Relaxed crystal structures

Ba3NiS5 (I4/mcm), relaxed in r2SCAN:
{"group": "I4/mcm", "cell": {"a": 8.435, "c": 13.49}, "sites": [["Ba", "4a", 0, 0, 0.25], ["Ba", "8h", 0.6614, 0.1614, 0], ["Ni", "4b", 0, 0.5, 0.25], ["S", "4c", 0, 0, 0], ["S", "16l", 0.1429, 0.6429, 0.1523]]}

Mg3NiS4 (R-3m), relaxed in r2SCAN:
{"group": "R-3m", "cell": {"a": 3.627, "c": 35.331}, "sites": [["Ni", "3a", 0, 0, 0], ["Mg", "3b", 0, 0, 0.5], ["Mg", "6c", 0, 0, 0.2522], ["S", "6c", 0, 0, 0.1239], ["S", "6c", 0, 0, 0.371]]}

Ni3V2S6 (R-3), relaxed in r2SCAN:
{"group": "R-3", "cell": {"a": 5.954, "c": 16.459}, "sites": [["Ni", "3a", 0, 0, 0], ["Ni", "6c", 0, 0, 0.3443], ["V", "6c", 0, 0, 0.1683], ["S", "18f", -0.0065, 0.329, 0.0811]]}

Ni3V2S6 (C2/m), relaxed in r2SCAN:
{"group": "C2/m", "cell": {"a": 18.139, "b": 3.411, "c": 8.234, "beta": 137.89}, "sites": [["Ni", "2d", 0, 0.5, 0.5], ["Ni", "4i", 0.1502, 0, 0.4599], ["V", "4i", 0.3396, 0, -0.0081], ["S", "4i", 0.5264, 0, 0.2609], ["S", "4i", 0.1996, 0, 0.2666], ["S", "4i", 0.8592, 0, 0.2401]]}

Ni3V2S6 (C2/m), relaxed in r2SCAN:
{"group": "C2/m", "cell": {"a": 5.936, "b": 3.457, "c": 16.173, "beta": 92.87}, "sites": [["Ni", "2a", 0, 0, 0], ["Ni", "4i", 0.0003, 0, 0.6403], ["V", "4i", 0.018, 0, 0.1773], ["S", "4i", 0.3236, 0, 0.5728], ["S", "4i", 0.3264, 0, 0.9148], ["S", "4i", 0.3629, 0, 0.2636]]}
